Relaxed structures from a DFT study of the ligand transfer F* + AlCl(CH3)2 → CH3* + AlFCl(CH3), which hands CH3 to a top Hf atom (originally bonded to 5 F and 3 O) on fluorinated monoclinic HfO2(-111), with 18.3 F per nm²

They can include metastable forms and reference structures, such as a clean host or a free molecule. Learned potentials proposed many of the starting structures, and made any amorphous part.

A slab (AlC2ClF48H6Hf36O48), relaxed in r2SCAN+rVV10 with the first 48 atoms held:
142
Lattice="11.8704 0 0 -4.9449 11.0328 0 0 0 27.5" pbc="T T F"
F 9.338 1.95 6.002
F 3.736 5.632 6
F -1.868 9.308 6
F 6.496 1.331 6.55
F 0.893 5.012 6.549
F 7.156 8.689 6.55
F 2.478 2.904 6.79
F 8.741 6.584 6.793
F 3.136 10.257 6.793
F -0.059 2.375 6.91
F 6.208 6.051 6.912
F 0.603 9.726 6.913
F 7.902 3.656 7.112
F 2.297 7.333 7.113
F -3.308 11.009 7.113
F 10.588 0.273 7.436
F 4.982 3.952 7.436
F -0.624 7.63 7.437
O 4.238 0.622 7.831
Hf 9.644 2.478 7.787
O -1.368 4.301 7.831
Hf 4.039 6.155 7.787
O 4.898 7.978 7.832
Hf -1.566 9.832 7.786
Hf 6.326 0.195 8.047
Hf 0.721 3.875 8.045
Hf 6.986 7.552 8.046
Hf 3.796 2.488 8.232
Hf -1.809 6.166 8.234
Hf 4.457 9.844 8.233
F 8.348 0.873 8.5
F 2.743 4.551 8.499
F -2.862 8.229 8.502
Hf 0.484 0.349 8.714
Hf 6.749 4.027 8.713
Hf 1.143 7.705 8.713
F 1.806 2.053 8.871
O 5.873 2.157 8.941
F 8.072 5.729 8.873
O 0.267 5.835 8.941
F 2.467 9.407 8.875
O 6.533 9.512 8.942
O -0.677 2.062 9.205
O 5.588 5.74 9.205
O -0.017 9.419 9.206
O 8.494 3.226 9.455
O 2.889 6.904 9.455
O -2.716 10.583 9.456
O 3.811 2.911 10.191
O -1.792 6.584 10.176
O 4.478 10.274 10.163
O 6.597 0.211 10.486
O 1.014 3.892 10.519
O 7.263 7.557 10.482
O 0.213 0.256 10.818
O 6.472 3.928 10.821
O 0.877 7.598 10.817
Hf 5.494 1.982 11.133
Hf -0.122 5.659 11.113
Hf 6.172 9.327 11.087
O 4.861 7.78 11.249
O 4.211 0.417 11.281
Hf -0.279 2.325 11.308
O -1.401 4.101 11.261
Hf 5.977 5.993 11.295
Hf 0.364 9.668 11.281
O 9.647 1.688 11.545
Hf 8.531 3.468 11.512
O 4.021 5.362 11.538
Hf 2.938 7.156 11.483
O -1.585 9.039 11.502
Hf -2.684 10.821 11.512
Hf 8.356 0.132 11.698
Hf -2.847 7.485 11.733
Hf 2.777 3.773 11.758
O 1.77 1.843 12.003
O 8.033 5.526 11.975
O 2.422 9.205 11.968
O 7.259 1.905 12.336
O -3.973 9.255 12.337
O 1.646 5.583 12.382
O 5.084 10.194 12.626
O 4.418 2.833 12.72
O -1.146 6.563 12.666
O -0.209 2.659 13.347
O 6.024 6.315 13.324
O 0.365 9.843 13.336
O 8.882 3.718 13.617
O 3.222 7.369 13.606
O -2.33 11.029 13.586
O 3.03 10.957 13.817
F 0.124 0.086 13.908
O 2.364 3.598 13.945
F 6.418 3.769 13.915
O -3.248 7.312 13.857
Hf 1.491 1.733 14.096
Hf 7.737 5.457 14.053
Hf 2.119 9.13 14.057
F 0.809 7.378 14.207
F 5.563 1.157 14.317
F 6.135 8.593 14.321
F -0.097 5.024 14.446
Hf 2.048 5.609 14.511
Hf 5.075 10.628 14.569
Hf 7.613 1.897 14.714
Hf 4.525 3.283 14.747
O 4.063 5.184 14.696
Hf -1.235 6.994 14.683
Hf -3.703 9.308 14.725
O 9.708 1.493 14.814
Hf -1.381 3.347 15.045
O -1.651 8.896 14.966
Hf -0.751 10.677 15.03
Hf 4.867 7.01 15.058
F 3.314 1.711 15.278
F 3.888 9.121 15.348
F -2.44 5.475 15.371
F 0.357 2.174 15.696
F 6.557 5.767 15.67
F 1.028 9.579 15.682
F 6.096 2.729 15.949
F 2.8 6.924 15.92
F -3.008 10.848 15.862
F 8.494 3.277 15.963
F 6.391 10.25 16.013
F 7.637 0.666 16.184
F 7.996 8.145 16.215
F 1.544 4.703 16.262
F -0.347 6.812 16.368
F 4.423 0.089 16.849
F -1.017 3.905 16.82
F 5.203 7.493 16.845
Cl 4.037 3.755 17.316
Al 1.935 4.38 18.046
H 1.299 1.882 18.051
H 1.175 6.73 18.61
H 2.934 6.659 18.65
C 1.17 2.736 18.719
H 0.104 2.834 18.934
C 2.026 6.109 18.906
H 1.672 2.479 19.658
H 1.994 6.015 19.995

A slab (AlC2ClF48H6Hf36O48), relaxed in r2SCAN+rVV10 with the first 48 atoms held:
142
Lattice="11.8704 0 0 -4.9449 11.0328 0 0 0 27.5" pbc="T T F"
F 9.338 1.95 6.002
F 3.736 5.632 6
F -1.868 9.308 6
F 6.496 1.331 6.55
F 0.893 5.012 6.549
F 7.156 8.689 6.55
F 2.478 2.904 6.79
F 8.741 6.584 6.793
F 3.136 10.257 6.793
F -0.059 2.375 6.91
F 6.208 6.051 6.912
F 0.603 9.726 6.913
F 7.902 3.656 7.112
F 2.297 7.333 7.113
F -3.308 11.009 7.113
F 10.588 0.273 7.436
F 4.982 3.952 7.436
F -0.624 7.63 7.437
O 4.238 0.622 7.831
Hf 9.644 2.478 7.787
O -1.368 4.301 7.831
Hf 4.039 6.155 7.787
O 4.898 7.978 7.832
Hf -1.566 9.832 7.786
Hf 6.326 0.195 8.047
Hf 0.721 3.875 8.045
Hf 6.986 7.552 8.046
Hf 3.796 2.488 8.232
Hf -1.809 6.166 8.234
Hf 4.457 9.844 8.233
F 8.348 0.873 8.5
F 2.743 4.551 8.499
F -2.862 8.229 8.502
Hf 0.484 0.349 8.714
Hf 6.749 4.027 8.713
Hf 1.143 7.705 8.713
F 1.806 2.053 8.871
O 5.873 2.157 8.941
F 8.072 5.729 8.873
O 0.267 5.835 8.941
F 2.467 9.407 8.875
O 6.533 9.512 8.942
O -0.677 2.062 9.205
O 5.588 5.74 9.205
O -0.017 9.419 9.206
O 8.494 3.226 9.455
O 2.889 6.904 9.455
O -2.716 10.583 9.456
O 3.811 2.915 10.165
O -1.793 6.592 10.19
O 4.474 10.265 10.173
O 6.603 0.198 10.475
O 0.991 3.885 10.487
O 7.276 7.566 10.515
O 0.217 0.249 10.815
O 6.477 3.933 10.814
O 0.869 7.608 10.822
Hf 5.51 1.966 11.082
Hf -0.115 5.663 11.131
Hf 6.152 9.338 11.114
O 4.202 0.424 11.245
Hf -0.295 2.314 11.275
O -1.396 4.095 11.286
Hf 5.983 6.005 11.303
O 4.864 7.781 11.266
Hf 0.373 9.673 11.294
O 9.63 1.686 11.503
Hf 8.521 3.458 11.499
O 4.039 5.365 11.546
Hf 2.927 7.147 11.515
O -1.579 9.043 11.545
Hf -2.673 10.832 11.498
Hf 8.365 0.128 11.727
Hf 2.749 3.807 11.703
Hf -2.832 7.469 11.757
O 1.744 1.853 11.994
O 8.039 5.518 11.992
O 2.429 9.206 11.981
O 7.238 1.893 12.322
O 1.654 5.581 12.335
O -3.961 9.266 12.372
O 4.435 2.845 12.625
O -1.184 6.514 12.714
O 5.116 10.249 12.653
O -0.294 2.517 13.346
O 6.054 6.334 13.344
O 0.409 9.983 13.331
O 2.617 0.055 13.599
O 8.873 3.635 13.582
O 3.266 7.383 13.632
O 2.382 3.602 13.825
F 6.42 3.763 13.901
O -3.222 7.286 13.928
F 0.805 7.457 13.902
O 3.019 10.991 13.864
Hf 1.479 1.767 14.088
Hf 7.752 5.439 14.063
Hf 2.129 9.133 14.059
F 0.155 0.03 14.186
F 5.499 1.242 14.324
F -0.016 4.845 14.323
F 6.117 8.696 14.414
Hf 4.445 3.277 14.561
Hf -3.579 9.275 14.605
Hf 7.529 1.944 14.737
Hf 2.021 5.586 14.704
Hf -1.084 6.964 14.74
Hf 5.032 10.645 14.674
O 4.115 5.166 14.83
O -1.541 8.859 14.842
O 9.597 1.527 14.942
Hf -1.411 3.306 14.945
Hf 4.893 7.025 15.083
Hf -0.737 10.698 15.055
F -2.271 5.327 15.161
F 3.246 1.815 15.373
F 3.82 9.143 15.388
F 0.33 2.251 15.697
F 6.652 5.839 15.693
F 0.973 9.465 15.68
F 8.343 3.415 15.919
F 0.499 6.455 15.943
F -2.82 10.716 15.9
F 5.809 2.901 15.992
F 2.895 6.944 15.979
F 7.393 0.785 16.233
F 1.996 4.368 16.189
F 7.787 8.452 16.213
F 5.922 10.515 16.355
F 4.566 0.182 16.83
F -1.045 4.007 16.836
F 5.233 7.513 16.866
Cl -1.838 7.064 17.285
Al -1.286 5.066 18.338
H 8.093 4.494 18.414
H 1.173 5.761 18.483
C 8.929 4.432 19.115
C 0.461 5.261 19.143
H 9.005 3.389 19.438
H 0.889 4.288 19.402
H 8.65 5.018 19.996
H 0.408 5.843 20.067

A slab (AlC2ClF48H6Hf36O48), relaxed in r2SCAN+rVV10 with the first 48 atoms held:
142
Lattice="11.8704 0 0 -4.9449 11.0328 0 0 0 27.5" pbc="T T F"
F 9.338 1.95 6.002
F 3.736 5.632 6
F -1.868 9.308 6
F 6.496 1.331 6.55
F 0.893 5.012 6.549
F 7.156 8.689 6.55
F 2.478 2.904 6.79
F 8.741 6.584 6.793
F 3.136 10.257 6.793
F -0.059 2.375 6.91
F 6.208 6.051 6.912
F 0.603 9.726 6.913
F 7.902 3.656 7.112
F 2.297 7.333 7.113
F -3.308 11.009 7.113
F 10.588 0.273 7.436
F 4.982 3.952 7.436
F -0.624 7.63 7.437
O 4.238 0.622 7.831
Hf 9.644 2.478 7.787
O -1.368 4.301 7.831
Hf 4.039 6.155 7.787
O 4.898 7.978 7.832
Hf -1.566 9.832 7.786
Hf 6.326 0.195 8.047
Hf 0.721 3.875 8.045
Hf 6.986 7.552 8.046
Hf 3.796 2.488 8.232
Hf -1.809 6.166 8.234
Hf 4.457 9.844 8.233
F 8.348 0.873 8.5
F 2.743 4.551 8.499
F -2.862 8.229 8.502
Hf 0.484 0.349 8.714
Hf 6.749 4.027 8.713
Hf 1.143 7.705 8.713
F 1.806 2.053 8.871
O 5.873 2.157 8.941
F 8.072 5.729 8.873
O 0.267 5.835 8.941
F 2.467 9.407 8.875
O 6.533 9.512 8.942
O -0.677 2.062 9.205
O 5.588 5.74 9.205
O -0.017 9.419 9.206
O 8.494 3.226 9.455
O 2.889 6.904 9.455
O -2.716 10.583 9.456
O 3.811 2.915 10.165
O -1.793 6.592 10.19
O 4.474 10.265 10.172
O 6.603 0.198 10.475
O 0.991 3.886 10.488
O 7.276 7.565 10.515
O 0.217 0.249 10.815
O 6.477 3.933 10.814
O 0.869 7.608 10.822
Hf 5.51 1.966 11.081
Hf -0.115 5.663 11.132
Hf 6.152 9.337 11.114
O 4.202 0.424 11.244
Hf -0.295 2.313 11.276
O -1.396 4.095 11.285
Hf 5.982 6.005 11.304
O 4.863 7.78 11.266
Hf 0.372 9.673 11.294
O 9.63 1.686 11.502
Hf 8.521 3.459 11.498
O 4.039 5.364 11.547
Hf 2.927 7.147 11.515
O -1.58 9.043 11.546
Hf -2.674 10.833 11.498
Hf 8.365 0.128 11.726
Hf 2.748 3.806 11.704
Hf -2.833 7.468 11.758
O 1.744 1.853 11.995
O 8.039 5.518 11.992
O 2.429 9.206 11.98
O 7.238 1.894 12.323
O 1.653 5.58 12.337
O -3.962 9.266 12.371
O 4.434 2.845 12.624
O -1.184 6.514 12.715
O 5.115 10.248 12.652
O -0.294 2.516 13.347
O 6.054 6.335 13.344
O 0.409 9.984 13.33
O 2.618 0.056 13.596
O 8.876 3.638 13.58
O 3.264 7.383 13.632
O 2.382 3.601 13.826
F 6.421 3.763 13.9
O -3.221 7.287 13.929
F 0.804 7.459 13.901
O 3.02 10.991 13.863
Hf 1.479 1.765 14.092
Hf 7.752 5.439 14.065
Hf 2.129 9.133 14.058
F 0.152 0.031 14.181
F 5.498 1.243 14.322
F -0.017 4.845 14.326
F 6.116 8.697 14.415
Hf 4.445 3.278 14.56
Hf -3.581 9.276 14.603
Hf 7.528 1.945 14.734
Hf 2.022 5.586 14.702
Hf -1.084 6.967 14.741
Hf 5.03 10.647 14.673
O 4.116 5.167 14.827
O -1.543 8.863 14.844
O 9.595 1.528 14.945
Hf -1.412 3.307 14.944
Hf 4.894 7.025 15.084
Hf -0.738 10.7 15.052
F -2.271 5.33 15.165
F 3.247 1.816 15.373
F 3.819 9.143 15.388
F 0.329 2.253 15.699
F 6.653 5.839 15.694
F 0.972 9.468 15.678
F 8.336 3.419 15.914
F 0.502 6.454 15.942
F -2.831 10.729 15.891
F 5.805 2.901 15.992
F 2.899 6.942 15.981
F 7.385 0.784 16.228
F 2 4.369 16.19
F 7.787 8.456 16.213
F 5.92 10.517 16.355
F 4.556 0.174 16.832
F -1.06 4.003 16.842
F 5.235 7.511 16.868
Cl -1.823 7.079 17.283
H 8.007 4.606 18.326
Al -1.346 5.061 18.336
H 1.155 5.547 18.507
C 8.821 4.478 19.045
C 0.376 5.22 19.199
H 8.837 3.422 19.333
H 0.699 4.266 19.625
H 8.55 5.048 19.937
H 0.344 5.942 20.02

A slab (CF47H3Hf36O48), relaxed in r2SCAN+rVV10 with the first 48 atoms held:
135
Lattice="11.8704 0 0 -4.9449 11.0328 0 0 0 27.5" pbc="T T F"
F 9.338 1.95 6.002
F 3.736 5.632 6
F -1.868 9.308 6
F 6.496 1.331 6.55
F 0.893 5.012 6.549
F 7.156 8.689 6.55
F 2.478 2.904 6.79
F 8.741 6.584 6.793
F 3.136 10.257 6.793
F -0.059 2.375 6.91
F 6.208 6.051 6.912
F 0.603 9.726 6.913
F 7.902 3.656 7.112
F 2.297 7.333 7.113
F -3.308 11.009 7.113
F 10.588 0.273 7.436
F 4.982 3.952 7.436
F -0.624 7.63 7.437
O 4.238 0.622 7.831
Hf 9.644 2.478 7.787
O -1.368 4.301 7.831
Hf 4.039 6.155 7.787
O 4.898 7.978 7.832
Hf -1.566 9.832 7.786
Hf 6.326 0.195 8.047
Hf 0.721 3.875 8.045
Hf 6.986 7.552 8.046
Hf 3.796 2.488 8.232
Hf -1.809 6.166 8.234
Hf 4.457 9.844 8.233
F 8.348 0.873 8.5
F 2.743 4.551 8.499
F -2.862 8.229 8.502
Hf 0.484 0.349 8.714
Hf 6.749 4.027 8.713
Hf 1.143 7.705 8.713
F 1.806 2.053 8.871
O 5.873 2.157 8.941
F 8.072 5.729 8.873
O 0.267 5.835 8.941
F 2.467 9.407 8.875
O 6.533 9.512 8.942
O -0.677 2.062 9.205
O 5.588 5.74 9.205
O -0.017 9.419 9.206
O 8.494 3.226 9.455
O 2.889 6.904 9.455
O -2.716 10.583 9.456
O 3.814 2.915 10.169
O -1.794 6.586 10.17
O 4.47 10.27 10.178
O 6.605 0.207 10.493
O 0.999 3.872 10.477
O 7.262 7.567 10.485
O 0.215 0.248 10.82
O 6.475 3.929 10.818
O 0.87 7.605 10.816
Hf 5.508 1.973 11.09
Hf -0.093 5.643 11.082
Hf 6.146 9.34 11.111
O 4.208 0.42 11.267
Hf -0.296 2.306 11.298
O -1.39 4.096 11.273
Hf 5.974 5.998 11.305
O 4.864 7.777 11.261
Hf 0.37 9.668 11.3
O 9.623 1.691 11.524
Hf 8.528 3.479 11.517
Hf 2.925 7.148 11.514
O -1.585 9.034 11.536
Hf -2.674 10.825 11.503
O 4.034 5.36 11.554
Hf 8.36 0.13 11.737
Hf 2.741 3.802 11.712
Hf -2.867 7.469 11.704
O 1.775 1.843 11.988
O 8.015 5.539 11.989
O 2.421 9.204 11.986
O 1.64 5.574 12.329
O 7.241 1.911 12.353
O -3.973 9.255 12.361
O 4.419 2.85 12.634
O -1.163 6.526 12.626
O 5.11 10.232 12.667
O -0.267 2.491 13.344
O 0.388 9.917 13.348
O 6.033 6.32 13.361
O 2.609 0.001 13.614
O 8.889 3.758 13.59
O 3.295 7.394 13.606
O 2.358 3.615 13.858
F 6.384 3.776 13.911
O -3.203 7.281 13.859
F 0.832 7.403 13.93
O 3.002 10.977 13.866
Hf 1.467 1.751 14.082
Hf 7.743 5.437 14.11
Hf 2.137 9.116 14.076
F 0.156 0.011 14.16
F 5.473 1.221 14.311
F -0.091 4.869 14.32
F 6.166 8.681 14.472
Hf 4.413 3.292 14.568
Hf -1.137 6.944 14.557
Hf -3.592 9.254 14.637
Hf 7.49 1.945 14.722
Hf 1.942 5.589 14.738
Hf 5.037 10.683 14.665
O 9.547 1.555 14.916
O 4.025 5.179 14.919
O -1.546 8.816 14.943
Hf -1.436 3.337 15.061
Hf 4.858 7.021 15.056
Hf -0.746 10.669 15.066
F 3.241 1.802 15.364
F -2.32 5.493 15.388
F 3.858 9.153 15.374
F 0.368 2.237 15.694
F 6.601 5.848 15.709
F 0.996 9.499 15.693
F 8.194 3.503 15.841
F 2.703 7.058 15.913
F -2.869 10.695 15.918
F 5.731 2.883 16.004
F 0.18 6.522 16.009
F 7.356 0.808 16.232
F 7.977 8.245 16.215
F 1.826 4.457 16.256
F 5.986 10.499 16.321
F 4.522 0.16 16.845
F 5.114 7.467 16.866
C -1.246 3.648 17.217
H -0.264 4.055 17.473
H 10.573 2.659 17.691
H 9.849 4.272 17.665
